Relaxed structures from a DFT study of one Kr atom in amorphous Al2O3

They can include metastable forms, forms that only their symmetry keeps from distorting, and reference structures, such as a clean host or a free molecule. Many lattices were held, and may come from another functional. Learned potentials proposed many of the starting structures, and made any amorphous part.

A cell of the film with one added Kr (44 Al, 1 Kr and 66 O atoms), relaxed in r2SCAN+rVV10:
111
Lattice="10.4533 0.2593 -0.0187 0.2616 10.7563 0.1645 -0.0175 0.165 10.5289" pbc="T T T"
O 3.647 7.665 0.132
Al 1.885 8.158 0.356
O 1.726 9.939 0.383
O 0.385 1.461 0.509
O 4.844 4.029 0.505
Al 0.261 5.627 0.726
O 6.36 7.198 0.726
Al 2.041 0.804 1.027
O 0.538 3.963 1.014
Al 7.396 5.777 0.968
Al 8.437 9.562 1.184
O 1.469 6.736 1.373
Al 6.914 1.823 1.484
O 2.798 2.519 1.534
O 9.082 6.197 1.453
Al 4.757 7.42 1.52
O 9.502 10.92 1.478
O 7.063 10.789 1.898
O 8.338 2.765 2.148
Al 9.701 1.6 2.247
Al 1.491 3.334 2.338
Al 5.013 4.335 2.298
O 6.738 4.93 2.365
O 4.08 6.028 2.365
O 5.638 2.488 2.506
O 4.812 8.853 2.586
O 8.601 8.599 2.711
O 2.209 10.843 2.82
Al 9.324 6.967 3.045
O 0.542 2.14 3.148
Al 2.332 6.322 3.136
Al 5.962 10.131 3.084
Al 7.919 4.04 3.407
O 1.916 4.576 3.415
O 4.401 0.336 3.506
Al 3.38 9.722 3.596
O 9.184 0.715 3.748
O 0.468 6.732 3.71
O 2.474 8.143 3.66
Al 4.642 2.082 4.012
O 4.587 4.034 4.033
Al 8.709 9.899 3.995
O 8.598 5.696 4.052
Al 1.605 1.056 4.268
O 2.88 2.272 4.501
O 7.022 10.051 4.476
Al 0.972 8.076 4.69
O 8.219 3.052 4.845
Al 2.701 3.994 5.011
O 3.099 5.788 5.098
O 9.841 9.043 5.059
O 2.665 10.272 5.208
Al 9.104 1.522 5.365
Al 4.929 5.208 5.415
O 5.624 1.805 5.527
O 0.429 1.406 5.612
O 6.669 4.941 5.597
Al 7.986 6.123 5.669
O 5.012 6.973 5.976
O 7.652 7.769 5.983
Al 6.605 10.973 6.137
O 1.557 7.658 6.254
O 8.464 10.898 6.272
Al 3.225 6.996 6.397
O 5.27 9.774 6.376
Al 7.766 3.759 6.476
O 4.174 3.91 6.506
O 1.641 3.839 6.59
Al 8.791 9.103 6.61
Al 3.566 10.246 6.76
Al 0.415 2.587 6.914
Al 6.02 8.193 6.853
O 9.057 2.567 7.05
O 8.695 5.271 7.064
O 3.608 1.165 7.307
Al 5.068 2.31 7.263
O 3.396 8.505 7.527
Al 1.438 8.724 7.686
O 6.321 0.964 7.777
O 10.077 8.885 7.766
O 7.363 9.232 7.803
O 1.954 10.38 7.844
Al 2.973 4.282 7.893
O 6.836 3.415 7.955
O 3.272 6.026 7.97
Al 2.299 1.025 8.488
O 0.878 2.033 8.487
O 5.553 7.575 8.559
Al 8.255 2.436 8.822
O 4.478 3.227 8.827
Al 7.628 10.639 8.837
Al 8.768 5.441 8.899
Al 3.798 7.427 8.926
O 8.874 0.748 9.137
O 8.328 7.21 9.124
O 1.487 7.881 9.237
O 9.358 3.755 9.336
Al 10.003 7.92 9.257
O 2.15 3.978 9.497
O 10.359 6.152 9.539
Al 6.025 3.802 9.65
Al 6.888 8.046 9.577
Al 0.556 3.143 9.955
O 7.239 5.104 9.965
Kr 4.873 10.274 10.044
O 2.903 1.446 10.067
O 6.959 2.366 10.273
O 7.452 9.58 10.259
Al 3.462 3.149 10.423
Al 10.439 10.928 10.524
O 9.926 9.076 10.638

A cell of the film with one added Kr (44 Al, 1 Kr and 66 O atoms), relaxed in r2SCAN+rVV10:
111
Lattice="10.4533 0.2593 -0.0187 0.2616 10.7563 0.1645 -0.0175 0.165 10.5289" pbc="T T T"
Al 1.961 8.191 0.316
O 1.642 9.928 0.378
O 0.409 1.465 0.53
O 4.835 3.979 0.513
Al 0.24 5.635 0.685
O 6.358 7.2 0.743
Al 2.054 0.75 1.028
O 0.562 3.986 1.004
Al 7.387 5.78 0.98
Al 8.307 9.673 1.138
O 9.161 0.257 1.284
O 1.497 6.745 1.266
O 9.079 6.214 1.435
Al 6.93 1.884 1.516
O 2.766 2.471 1.512
Al 4.778 7.465 1.525
O 7.041 10.868 1.933
O 8.318 2.844 2.206
Al 9.678 1.661 2.261
Al 1.496 3.341 2.337
Al 4.985 4.355 2.29
O 4.044 6.053 2.302
O 6.687 4.979 2.379
O 5.647 2.535 2.537
O 8.55 8.659 2.649
O 4.851 8.87 2.599
O 2.2 10.812 2.818
Al 2.275 6.367 2.979
Al 9.281 7.035 3.006
Al 5.973 10.157 3.093
O 0.55 2.155 3.165
O 1.914 4.623 3.401
O 4.403 0.352 3.489
Al 7.801 4.105 3.52
O 0.467 6.855 3.568
O 2.515 8.142 3.561
Al 3.413 9.725 3.579
O 9.188 0.736 3.738
Al 4.643 2.08 4.002
O 4.505 4.041 4.019
O 8.555 5.792 4.039
Al 8.714 9.923 3.953
Al 1.612 1.031 4.25
O 2.879 2.256 4.456
O 7.038 10.071 4.475
Al 1.018 8.166 4.603
O 8.286 3.054 4.877
Al 2.733 3.965 4.98
O 9.857 9.069 5.013
O 3.119 5.721 5.234
O 2.703 10.26 5.184
O 6.68 4.826 5.336
Al 9.132 1.524 5.364
Al 4.931 5.167 5.423
O 5.636 1.797 5.501
O 0.454 1.311 5.62
Al 7.855 6.146 5.649
O 5.089 6.912 6.029
O 7.646 7.815 5.96
O 1.72 7.838 6.149
Al 6.602 10.965 6.113
Kr 0.192 5.607 6.207
O 5.284 9.734 6.343
O 8.465 10.925 6.28
Al 3.29 6.991 6.438
Al 7.74 3.726 6.481
O 4.329 3.891 6.566
Al 8.804 9.132 6.589
O 1.849 3.571 6.657
Al 3.584 10.224 6.75
Al 6.062 8.199 6.881
Al 0.528 2.41 6.98
O 9.141 2.617 7.075
O 8.246 5.324 7.195
O 3.623 1.126 7.316
Al 5.091 2.267 7.265
O 3.449 8.486 7.586
O 6.214 0.881 7.75
Al 1.455 8.718 7.677
O 10.102 8.81 7.698
O 7.419 9.223 7.843
O 1.991 10.356 7.833
O 6.824 3.289 7.946
Al 3.087 4.206 7.93
O 3.287 5.998 8.034
Al 2.398 0.921 8.577
O 0.919 1.889 8.594
O 5.594 7.583 8.573
Al 8.293 2.455 8.832
O 4.496 3.157 8.854
Al 3.876 7.42 8.944
Al 7.52 10.662 8.868
Al 8.688 5.469 8.95
O 8.805 0.749 9.116
O 8.293 7.24 9.246
O 9.381 3.782 9.344
O 1.428 7.916 9.252
Al 9.961 7.962 9.259
O 2.199 3.852 9.509
O 10.33 6.171 9.5
Al 6.859 8.102 9.63
Al 6.027 3.758 9.666
Al 0.574 3.127 9.973
O 7.205 5.077 9.992
O 3.14 1.2 10.144
O 6.992 2.369 10.296
O 7.11 9.712 10.31
Al 3.511 3.019 10.443
O 9.709 9.191 10.549
Al 10.377 10.962 10.515
O 3.708 7.999 10.632

A cell of the film with one added Kr (44 Al, 1 Kr and 66 O atoms), relaxed in r2SCAN+rVV10:
111
Lattice="10.4533 0.2593 -0.0187 0.2616 10.7563 0.1645 -0.0175 0.165 10.5289" pbc="T T T"
Al 1.96 8.206 0.309
O 1.614 9.935 0.35
O 0.441 1.447 0.537
O 4.88 3.876 0.591
Al 0.264 5.639 0.725
O 6.407 7.205 0.744
Al 2.081 0.706 1.019
O 0.608 3.981 1.003
Al 7.443 5.772 1.036
O 9.003 0.388 1.136
Al 8.304 9.653 1.136
O 1.528 6.772 1.274
Al 7.118 1.658 1.404
O 9.118 6.259 1.45
O 2.835 2.381 1.51
Al 4.826 7.557 1.472
O 6.971 10.734 1.897
O 8.411 2.759 2.062
Al 9.769 1.628 2.202
Al 1.586 3.313 2.294
Al 4.927 4.569 2.258
O 4.085 6.167 2.267
O 6.696 4.888 2.367
O 8.681 8.788 2.643
O 4.795 8.884 2.619
O 6.029 2.349 2.735
O 2.168 10.761 2.809
Al 2.299 6.392 2.978
Al 9.272 7.145 2.998
O 0.617 2.14 3.125
Al 5.93 10.157 3.12
Al 7.348 3.477 3.308
O 2.153 4.61 3.251
O 4.347 0.366 3.464
O 0.477 6.785 3.557
Al 3.368 9.694 3.606
O 9.235 0.713 3.694
O 2.493 8.107 3.696
Al 4.665 2.063 3.992
O 4.66 4.022 3.957
Al 8.708 9.923 4.042
O 8.261 6.325 4.052
Al 1.618 1.031 4.247
O 2.892 2.274 4.471
O 7.004 10.079 4.483
Al 0.949 8.032 4.689
O 8.04 2.926 4.847
Kr 10.342 4.674 4.868
Al 2.75 3.951 5.048
O 9.825 9.017 5.084
O 3.123 5.693 5.186
O 2.671 10.261 5.202
Al 9.114 1.525 5.343
Al 4.949 5.192 5.431
O 5.556 1.771 5.518
O 0.451 1.342 5.604
O 6.665 4.923 5.586
Al 7.833 6.26 5.684
O 5.01 6.952 6.013
O 7.561 7.879 6.144
Al 6.589 10.98 6.134
O 1.543 7.579 6.249
O 8.455 10.914 6.233
Al 3.221 6.935 6.43
O 5.25 9.781 6.379
Al 7.79 3.81 6.463
O 4.255 3.875 6.516
O 1.803 3.672 6.732
Al 8.754 9.145 6.683
Al 3.546 10.236 6.755
Al 5.965 8.227 6.901
Al 0.519 2.454 6.971
O 9.142 2.628 7.006
O 8.581 5.376 7.097
Al 5.027 2.27 7.234
O 3.568 1.143 7.321
O 3.384 8.467 7.501
O 6.224 0.979 7.744
Al 1.419 8.678 7.664
O 10.08 8.86 7.763
O 1.963 10.326 7.838
O 7.37 9.319 7.924
O 6.928 3.416 7.976
Al 3.075 4.219 7.964
O 3.3 5.991 8.048
Al 2.354 0.898 8.579
O 0.901 1.888 8.584
O 5.541 7.631 8.59
Al 8.337 2.471 8.757
O 4.545 3.189 8.844
Al 8.747 5.47 8.915
Al 3.81 7.459 8.925
Al 7.466 10.752 8.931
O 8.826 0.759 9.031
O 8.297 7.237 9.189
O 1.473 7.892 9.246
O 9.423 3.773 9.32
Al 9.957 7.953 9.28
O 2.243 3.808 9.544
O 10.351 6.183 9.54
Al 6.883 8.135 9.573
Al 6.098 3.748 9.674
Al 0.595 3.123 9.979
O 7.268 5.069 10.034
O 3.159 1.152 10.117
O 6.993 2.277 10.226
O 7.11 9.718 10.321
Al 3.564 2.954 10.437
Al 10.347 10.976 10.455
O 3.715 8.066 10.615
O 9.72 9.197 10.562

A cell of the film with one added Kr (44 Al, 1 Kr and 66 O atoms), relaxed in r2SCAN+rVV10:
111
Lattice="10.4533 0.2593 -0.0187 0.2616 10.7563 0.1645 -0.0175 0.165 10.5289" pbc="T T T"
Al 1.934 8.184 0.322
O 1.642 9.922 0.37
O 0.425 1.45 0.505
O 4.867 3.976 0.491
Al 0.271 5.639 0.715
O 6.354 7.185 0.712
Al 7.414 5.779 0.939
Al 2.069 0.737 1.002
O 0.579 3.982 1.004
Al 8.334 9.646 1.158
O 1.485 6.776 1.326
Al 4.739 7.508 1.441
O 9.444 10.987 1.442
Al 6.941 1.876 1.491
O 2.788 2.449 1.489
O 9.095 6.208 1.454
O 7.053 10.867 1.909
Al 9.729 1.604 2.249
O 8.374 2.78 2.16
O 4.046 6.064 2.236
Al 1.529 3.328 2.32
Al 5.038 4.348 2.272
O 6.786 4.883 2.322
O 4.668 9.065 2.359
O 5.631 2.493 2.504
O 1.881 0.089 2.649
O 8.637 8.654 2.671
Al 9.339 7.006 3.032
Al 5.89 10.241 3.02
Al 2.331 6.351 3.057
O 0.544 2.183 3.159
Al 7.979 4.052 3.413
O 1.959 4.6 3.377
O 4.343 0.38 3.544
Al 3.336 9.752 3.558
O 9.226 0.706 3.746
O 0.497 6.762 3.659
O 2.512 8.134 3.67
Kr 6.214 7.291 3.752
Al 4.636 2.124 4.01
O 4.625 4.078 4.026
Al 8.696 9.916 3.995
O 8.673 5.696 4.076
Al 1.598 1.073 4.262
O 6.982 10.091 4.413
O 2.869 2.311 4.481
Al 0.981 8.08 4.691
O 8.246 3.048 4.854
Al 2.679 4.019 5.011
O 3.132 5.772 5.133
O 9.815 9.013 5.053
O 2.637 10.263 5.192
Al 9.121 1.515 5.365
O 5.608 1.811 5.51
Al 4.958 5.167 5.486
O 0.446 1.384 5.621
O 6.716 4.933 5.633
Al 8.052 6.111 5.71
O 7.678 7.745 6.102
Al 6.567 10.966 6.09
O 5.01 6.88 6.182
O 8.425 10.893 6.225
O 1.544 7.623 6.255
Al 3.206 6.946 6.445
O 5.268 9.72 6.353
Al 7.812 3.742 6.492
O 4.183 3.877 6.528
O 1.654 3.811 6.62
Al 8.777 9.127 6.64
Al 3.549 10.211 6.735
Al 6.033 8.177 6.929
Al 0.467 2.519 6.959
O 9.102 2.543 7.064
O 8.748 5.252 7.09
Al 5.03 2.264 7.243
O 3.583 1.123 7.282
O 3.373 8.477 7.527
O 6.216 0.934 7.749
Al 1.416 8.696 7.686
O 10.07 8.873 7.754
O 1.954 10.342 7.839
Al 2.991 4.24 7.923
O 7.375 9.253 7.875
O 6.894 3.389 7.968
O 3.235 5.998 8.046
Al 2.363 0.923 8.547
O 0.937 1.949 8.537
O 5.551 7.629 8.613
Al 8.295 2.447 8.834
O 4.513 3.17 8.818
Al 8.783 5.44 8.912
Al 3.827 7.433 8.911
Al 7.48 10.689 8.902
O 8.797 0.736 9.12
O 8.297 7.214 9.177
O 9.409 3.75 9.341
O 1.414 7.9 9.259
Al 9.959 7.947 9.266
O 2.211 3.853 9.52
O 10.352 6.17 9.535
Al 6.053 3.777 9.633
Al 6.879 8.103 9.609
Al 0.591 3.12 9.976
O 7.259 5.08 9.954
O 3.135 1.199 10.102
O 6.991 2.364 10.275
O 7.129 9.696 10.332
Al 3.541 3.011 10.419
Al 10.375 10.936 10.501
O 3.663 7.999 10.58
O 9.717 9.156 10.568

A cell of the film with one added Kr (44 Al, 1 Kr and 66 O atoms), relaxed in r2SCAN+rVV10:
111
Lattice="10.4533 0.2593 -0.0187 0.2616 10.7563 0.1645 -0.0175 0.165 10.5289" pbc="T T T"
O 3.879 7.912 0.15
O 9.64 8.984 0.19
O 1.61 9.886 0.325
O 0.474 1.396 0.361
O 4.998 3.77 0.519
Al 2.153 8.16 0.577
Al 0.23 5.567 0.706
Al 2.133 0.724 0.835
O 6.332 7.196 0.824
O 0.572 3.91 0.915
Al 7.394 5.81 0.993
O 9.013 0.329 1.171
O 2.814 2.48 1.322
O 1.47 6.615 1.263
Al 8.252 9.598 1.312
Al 6.995 1.584 1.469
O 9.109 6.143 1.582
Al 4.718 7.526 1.683
O 8.347 2.712 1.966
Al 9.662 1.577 2.233
Al 1.546 3.26 2.212
Al 5.027 4.415 2.206
O 4.1 5.932 2.217
O 7.129 10.719 2.262
O 6.777 4.953 2.446
O 2.409 0.189 2.455
O 2.921 8.146 2.514
O 5.983 2.467 2.719
O 8.533 8.605 2.836
Al 2.357 6.342 2.938
O 0.64 1.982 2.996
O 5.185 8.707 2.961
Kr 0.635 9.411 3.047
Al 9.406 7.045 3.056
Al 7.412 3.486 3.25
O 1.939 4.538 3.284
Al 3.603 9.659 3.395
Al 6.132 10.046 3.465
O 4.568 0.333 3.599
O 0.665 6.822 3.672
O 9.023 0.76 3.759
Al 4.728 2.05 4.041
O 4.645 4.033 3.956
Al 1.784 0.97 4.096
Al 8.745 9.855 4.2
O 2.952 2.277 4.396
O 9.048 6.501 4.716
O 8.181 3.096 4.775
Al 2.769 4.026 4.856
O 3.122 5.85 4.93
O 7.135 10.007 4.852
O 2.757 10.114 4.979
Al 9.171 1.589 5.328
Al 4.981 5.242 5.334
Al 10.552 7.466 5.269
O 0.559 1.314 5.443
O 9.659 8.992 5.44
O 5.662 1.837 5.556
O 6.737 5.05 5.555
Al 7.831 6.382 5.952
O 4.983 6.942 5.972
Al 6.357 0.275 6.203
O 8.243 0.398 6.329
Al 7.867 3.879 6.413
O 4.222 3.951 6.411
Al 3.153 6.895 6.377
O 1.359 7.297 6.443
O 1.76 3.887 6.466
O 7.46 7.944 6.491
O 5.22 9.848 6.46
Al 3.462 10.19 6.613
Al 0.722 2.509 6.722
O 9.371 2.8 6.799
Al 5.757 8.235 6.931
Al 8.674 9.349 6.988
O 3.388 1.208 7.099
Al 4.886 2.26 7.16
O 8.603 5.402 7.198
O 3.32 8.437 7.306
O 1.908 10.268 7.741
Al 3.075 4.298 7.841
Al 1.403 8.573 7.773
O 5.981 1.008 7.855
O 7.208 3.28 7.999
O 3.332 6.018 7.976
O 10.065 8.836 7.983
O 7.41 9.568 8.24
Al 2.29 0.869 8.443
O 0.912 1.957 8.377
Al 8.778 2.445 8.454
O 5.41 7.784 8.619
O 4.607 3.25 8.715
Al 8.702 5.428 8.993
Al 3.647 7.529 8.967
Al 6.99 0.317 9.125
O 8.834 0.822 9.096
O 9.53 3.801 9.263
O 1.829 7.882 9.34
O 2.27 3.832 9.394
O 8.071 7.195 9.377
Al 9.665 7.966 9.437
Al 6.209 3.543 9.627
O 10.248 6.282 9.565
Al 6.712 8.282 9.682
O 3.166 1.188 9.927
Al 0.673 3.095 9.891
O 7.325 4.892 10.113
O 6.67 1.894 10.281
Al 3.614 2.995 10.298
Al 10.333 10.922 10.489
O 6.979 9.809 10.574

A cell of the film with one added Kr (44 Al, 1 Kr and 66 O atoms), relaxed in r2SCAN+rVV10:
111
Lattice="10.4533 0.2593 -0.0187 0.2616 10.7563 0.1645 -0.0175 0.165 10.5289" pbc="T T T"
O 9.687 8.988 0.125
O 1.603 9.962 0.287
O 0.392 1.448 0.464
O 4.9 3.813 0.563
Al 1.972 8.21 0.569
Al 0.157 5.529 0.692
O 6.267 7.199 0.785
Al 2.02 0.76 0.93
O 0.502 3.9 0.983
Al 7.375 5.828 0.997
O 9.113 0.288 1.213
O 1.395 6.59 1.206
Al 8.316 9.643 1.226
Al 7.037 1.717 1.379
O 2.752 2.468 1.461
Al 4.602 7.633 1.54
O 9.073 6.202 1.583
O 8.392 2.7 2.013
O 7.085 10.817 2.009
Al 9.755 1.58 2.226
Al 4.977 4.514 2.228
O 4.048 6.05 2.206
Al 1.49 3.34 2.312
O 6.765 4.872 2.369
O 2.719 8.235 2.427
O 4.911 9.085 2.526
O 1.842 0.143 2.571
O 5.99 2.435 2.727
O 8.701 8.743 2.747
Al 2.269 6.446 2.833
Al 9.497 7.172 2.997
O 0.525 2.186 3.161
Al 5.933 10.332 3.165
Al 7.4 3.445 3.273
O 1.88 4.68 3.33
Al 3.325 9.752 3.316
O 4.297 0.514 3.383
O 0.717 7.127 3.584
O 9.213 0.696 3.753
Kr 6.424 7.259 3.777
Al 4.601 2.153 4.013
O 4.624 4.071 3.954
Al 8.679 9.922 4.126
Al 1.606 1.04 4.205
O 2.824 2.356 4.455
O 6.97 10.149 4.552
O 9.215 6.474 4.658
O 8.149 3.021 4.812
Al 2.617 4.076 4.954
O 2.708 10.152 5.021
O 3.128 5.812 5.083
Al 10.617 7.588 5.196
O 9.624 9.023 5.309
Al 9.122 1.531 5.364
Al 4.943 5.21 5.449
O 5.529 1.823 5.522
O 0.468 1.347 5.593
O 6.736 5.006 5.552
Al 7.951 6.285 5.858
Al 6.262 0.259 6.034
O 4.956 6.9 6.178
O 7.506 7.854 6.349
O 8.381 11.007 6.339
Al 7.811 3.817 6.446
O 1.381 7.386 6.41
O 5.199 9.776 6.409
O 4.162 3.918 6.491
Al 3.141 6.904 6.467
O 1.634 3.863 6.579
Al 3.453 10.198 6.647
Al 0.514 2.518 6.898
Al 8.633 9.246 6.86
O 9.149 2.641 6.98
Al 5.877 8.229 7.009
O 3.456 1.144 7.222
Al 4.906 2.273 7.213
O 8.647 5.329 7.16
O 3.271 8.448 7.462
O 1.874 10.314 7.743
O 6.086 0.999 7.792
Al 1.347 8.642 7.755
Al 2.972 4.259 7.916
O 9.997 8.831 7.86
O 6.941 3.417 7.955
O 3.211 5.997 8.07
O 7.273 9.391 8.06
Al 2.285 0.862 8.523
O 0.902 1.944 8.495
Al 8.351 2.447 8.712
O 5.44 7.688 8.666
O 4.49 3.217 8.794
Al 3.689 7.477 8.949
Al 8.681 5.445 8.962
O 8.774 0.739 9.066
Al 7.32 10.843 9.08
O 9.373 3.749 9.329
O 8.204 7.228 9.348
O 1.427 7.934 9.378
Al 9.921 7.938 9.382
O 2.176 3.845 9.497
O 10.265 6.152 9.527
Al 6.063 3.71 9.626
Al 6.775 8.173 9.682
Al 0.553 3.1 9.942
O 3.112 1.206 10.049
O 7.225 5.019 10.055
O 6.914 2.191 10.175
Al 3.507 2.999 10.393
O 7.053 9.749 10.456
Al 10.329 10.926 10.468
O 3.666 8.072 10.585

A cell of the film (44 Al and 66 O atoms), relaxed in r2SCAN+rVV10:
110
Lattice="10.4533 0.2593 -0.0187 0.2616 10.7563 0.1645 -0.0175 0.165 10.5289" pbc="T T T"
O 3.863 7.94 0.135
O 9.648 8.959 0.122
O 1.595 9.912 0.285
O 0.414 1.424 0.418
O 4.956 3.777 0.54
Al 2.12 8.193 0.582
Al 0.224 5.563 0.653
O 6.354 7.21 0.822
Al 2.046 0.722 0.894
O 0.57 3.92 0.912
Al 7.409 5.81 0.996
O 1.468 6.597 1.205
Al 8.294 9.593 1.276
O 2.781 2.439 1.396
O 9.375 10.992 1.383
Al 6.953 1.585 1.453
O 9.127 6.167 1.563
Al 4.733 7.564 1.642
O 8.336 2.639 1.966
Al 9.735 1.564 2.186
Al 1.522 3.313 2.249
Al 5.009 4.467 2.208
O 4.095 6 2.224
O 7.131 10.706 2.211
O 6.779 4.933 2.428
O 2.786 8.232 2.432
O 1.958 0.1 2.534
O 5.965 2.449 2.716
O 8.679 8.668 2.79
Al 2.324 6.423 2.863
Al 9.509 7.119 2.996
O 5.083 8.724 2.952
O 0.551 2.143 3.08
Al 7.403 3.45 3.236
O 4.401 0.382 3.349
O 1.906 4.636 3.283
Al 3.409 9.678 3.361
Al 6.024 10.099 3.376
O 0.73 7.085 3.594
O 9.242 0.676 3.735
O 4.605 4.036 3.934
Al 4.637 2.059 3.973
Al 1.652 0.99 4.128
Al 8.741 9.885 4.133
O 2.874 2.298 4.378
O 9.159 6.535 4.662
O 7.094 10.086 4.73
O 8.145 3.018 4.768
Al 2.732 4.053 4.854
O 3.147 5.833 4.986
O 2.726 10.131 4.999
Al 10.617 7.593 5.205
Al 9.189 1.562 5.308
Al 4.986 5.237 5.341
O 9.681 9.066 5.378
O 0.547 1.314 5.519
O 5.552 1.784 5.491
O 6.772 5.059 5.461
Al 7.897 6.386 5.863
O 5.008 6.929 6.006
Al 6.333 0.278 6.131
O 8.21 0.387 6.273
O 4.261 3.942 6.437
Al 7.856 3.875 6.386
Al 3.178 6.894 6.402
O 1.384 7.32 6.419
O 7.49 7.955 6.39
O 5.219 9.834 6.414
O 1.773 3.873 6.5
Al 3.457 10.191 6.619
Al 0.7 2.521 6.775
O 9.344 2.795 6.809
Al 5.801 8.238 6.924
Al 8.677 9.352 6.933
O 3.388 1.185 7.147
Al 4.868 2.251 7.143
O 8.593 5.4 7.154
O 3.325 8.445 7.327
O 1.895 10.269 7.748
O 6.007 1.016 7.8
Al 1.406 8.578 7.761
Al 3.089 4.288 7.87
O 10.059 8.825 7.922
O 7.171 3.31 7.981
O 3.33 6.015 8.004
O 7.393 9.54 8.187
O 0.897 1.941 8.422
Al 2.278 0.846 8.486
Al 8.726 2.451 8.458
O 5.417 7.785 8.613
O 4.577 3.217 8.739
Al 8.675 5.423 8.955
Al 3.642 7.54 8.967
O 8.813 0.82 9.095
Al 7.248 11.054 9.243
O 9.499 3.795 9.265
O 8.079 7.185 9.33
O 1.799 7.89 9.336
O 2.256 3.82 9.423
Al 9.688 7.944 9.375
O 10.244 6.253 9.511
Al 6.173 3.553 9.624
Al 6.733 8.274 9.656
Al 0.645 3.095 9.905
O 3.122 1.176 9.995
O 7.3 4.901 10.106
O 6.655 1.901 10.259
Al 3.578 2.97 10.343
O 7.007 9.803 10.538
Al 10.328 10.896 10.474

A cell of the film with one added Kr (44 Al, 1 Kr and 66 O atoms), relaxed in r2SCAN+rVV10:
111
Lattice="10.6139 0.2019 -0.0812 0.2051 10.4397 0.0817 -0.0817 0.0798 10.5084" pbc="T T T"
O 9.248 1.073 -0.003
Al 6.749 8.241 0.193
Al 2.797 0.684 0.333
O 5.56 1.72 0.345
O 0.811 4.628 0.34
O 5.037 7.85 0.389
O 1.109 0.094 0.489
Al 0.2 1.644 0.545
Al 1.345 6.414 0.46
Al 5.175 3.445 0.763
O 5.67 5.221 0.849
O 8.882 5.39 0.84
Al 9.276 7.273 0.825
O 6.889 9.928 0.924
O 2.021 2.303 1.055
Al 4.326 6.412 1.083
Al 8.593 10.475 1.165
O 1.871 7.992 1.329
O 9.942 3.09 1.433
O 9.588 9.027 1.359
Al 0.69 9.245 1.537
Al 5.371 0.509 1.673
Al 7.233 5.261 1.702
O 7.516 7.327 1.692
O 3.633 0.18 1.889
O 7.045 3.42 1.999
Al 10.597 4.755 2.011
O 0.276 6.361 2.082
O 4.463 3.18 2.434
O 8.53 0.988 2.521
Al 8.64 2.812 2.639
Al 2.702 2.887 2.621
O 3.631 6.354 2.689
Al 1.976 7.15 2.896
O 1.43 4.029 2.991
O 0.922 10.007 3.126
O 6.03 1.008 3.217
O 9.435 4.412 3.42
Al 2.78 10.264 3.432
Al 5.962 2.812 3.517
O 6.954 5.547 3.45
Al 7.185 7.43 3.51
O 2.925 8.533 3.698
O 2.537 1.568 3.765
O 5.57 8.028 3.948
Al 7.679 0.637 4.117
O 7.811 2.584 4.297
O 1.625 6.266 4.35
Al 4.026 7.15 4.342
O 7.715 9.199 4.375
Al 8.349 5.207 4.569
O 8.546 6.939 4.588
Al 1.142 4.487 4.704
Al 0.276 9.979 4.791
O 9.289 0.715 5.022
O 5.201 2.883 5.17
O 0.318 2.72 5.341
O 2.627 3.751 5.295
Al 6.042 9.217 5.252
Al 1.946 1.97 5.411
O 4.74 5.839 5.353
O 10.594 8.561 5.354
O 4.502 10.144 5.38
Al 9.208 2.597 5.629
O 1.791 10.45 5.555
Al 8.869 8.248 5.737
O 6.588 0.586 5.753
Al 4.2 4.213 5.848
Al 1.199 7.061 5.908
O 2.936 7.66 5.976
Al 4.908 1.319 6.079
O 8.422 4.338 6.126
O 0.362 5.3 6.052
Al 3.091 9.375 6.207
O 3.167 1.649 6.617
O 6.04 8.009 6.562
Al 7.708 0.549 7.15
Al 5.212 6.374 7.069
O 8.287 9.318 7.115
O 8.86 1.908 7.22
O 8.782 7.089 7.162
O 4.493 4.67 7.509
Al 0.695 5.221 7.719
O 0.858 7.009 7.731
Al 8.136 5.042 7.769
O 5.117 1.154 7.882
O 3.358 9.549 7.918
O 6.737 6.084 7.998
Al 7.263 7.946 7.953
Al 3.389 0.858 8.197
Kr 0.373 9.938 8.347
O 2.001 4.482 8.5
O 4.208 6.956 8.452
Al 9.884 7.331 8.522
O 9.796 5.426 8.584
O 7.401 0.883 8.858
Al 8.742 2.102 9.013
Al 3.594 5.275 8.96
O 6.138 9.043 9.018
O 8.13 3.773 9.169
Al 4.35 8.594 9.185
O 2.403 1.708 9.308
Al 5.775 0.552 9.433
O 10.567 2.903 9.462
O 8.14 7.767 9.731
Al 1.979 3.364 9.919
O 4.24 10.338 9.991
Al 9.645 4.386 10.079
O 10.545 7.489 10.104
O 3.766 3.87 10.156
O 2.913 6.198 10.466
